Relaxed structures: P-43m Cu3NbS4(110) on Fd-3m La2Hf2O7(110)

2 cells of Cu3NbS4(110) on 1 of La2Hf2O7(110), with [1-10] along [1-10]; the film is strained by −1.5% and −1.5% in the plane and +1.1% along its normal. The learned potential PET-MAD placed the film on the substrate, for up to three pairs of terminations. DFT then relaxed up to 6 Å on each side of the interface, with the rest of the substrate held and the rest of the film rigid, and the same atoms of each slab alone.

The strained slab of P-43m Cu3NbS4(110) alone (30 Cu, 10 Nb and 40 S atoms), relaxed in r2SCAN+rVV10:
80
Lattice="7.5917 0 0 0 10.7363 0 0 0 33.6" pbc="T T F"
S 7.054 5.294 7.108
S 7.054 10.662 7.108
Cu 1.242 1.148 7.519
Cu 1.242 6.516 7.519
Nb 6.717 1.33 8.954
S 4.893 2.707 9.008
Cu 6.814 4.015 9.033
Nb 6.717 6.698 8.954
S 4.893 8.075 9.008
Cu 6.814 9.383 9.033
S 1.094 2.652 9.128
S 1.094 8.02 9.128
S 6.686 0.029 10.883
Cu 4.827 1.417 10.925
S 6.686 5.397 10.883
Cu 4.827 6.785 10.925
S 2.929 0.016 11.011
Cu 0.982 1.318 10.998
S 2.929 5.384 11.011
Cu 0.982 6.686 10.998
Nb 2.936 1.339 12.905
S 1.047 2.674 12.908
S 4.823 2.667 12.904
Cu 2.932 4.026 12.909
Nb 2.936 6.707 12.905
S 1.047 8.042 12.908
S 4.823 8.035 12.904
Cu 2.932 9.394 12.909
S 2.939 0.022 14.806
S 2.939 5.39 14.806
S 6.735 0.021 14.902
Cu 1.04 1.363 14.853
Cu 4.835 1.368 14.854
S 6.735 5.389 14.902
Cu 1.04 6.731 14.853
Cu 4.835 6.736 14.854
Nb 6.731 1.339 16.8
S 1.028 2.667 16.799
S 4.843 2.674 16.803
Cu 6.727 4.026 16.804
Nb 6.731 6.707 16.8
S 1.028 8.035 16.799
S 4.843 8.042 16.803
Cu 6.727 9.394 16.804
S 6.735 0.022 18.701
Cu 1.04 1.368 18.749
Cu 4.836 1.363 18.748
S 6.735 5.39 18.701
Cu 1.04 6.736 18.749
Cu 4.836 6.731 18.748
S 2.939 0.021 18.797
S 2.939 5.389 18.797
Nb 2.936 1.339 20.695
S 1.047 2.674 20.698
S 4.823 2.667 20.694
Cu 2.932 4.026 20.699
Nb 2.936 6.707 20.695
S 1.047 8.042 20.698
S 4.823 8.035 20.694
Cu 2.932 9.394 20.699
S 2.93 0.018 22.589
Cu 0.991 1.323 22.605
S 2.93 5.386 22.589
Cu 0.991 6.691 22.605
S 6.685 0.046 22.736
Cu 4.822 1.424 22.675
S 6.685 5.414 22.736
Cu 4.822 6.793 22.675
S 1.094 2.667 24.475
S 1.094 8.035 24.475
S 4.9 2.711 24.589
Cu 6.808 4.026 24.573
S 4.9 8.079 24.589
Cu 6.808 9.395 24.573
Nb 6.721 1.342 24.659
Nb 6.721 6.71 24.659
Cu 1.267 1.109 26.041
Cu 1.267 6.477 26.041
S 7.057 5.294 26.499
S 7.057 10.662 26.499
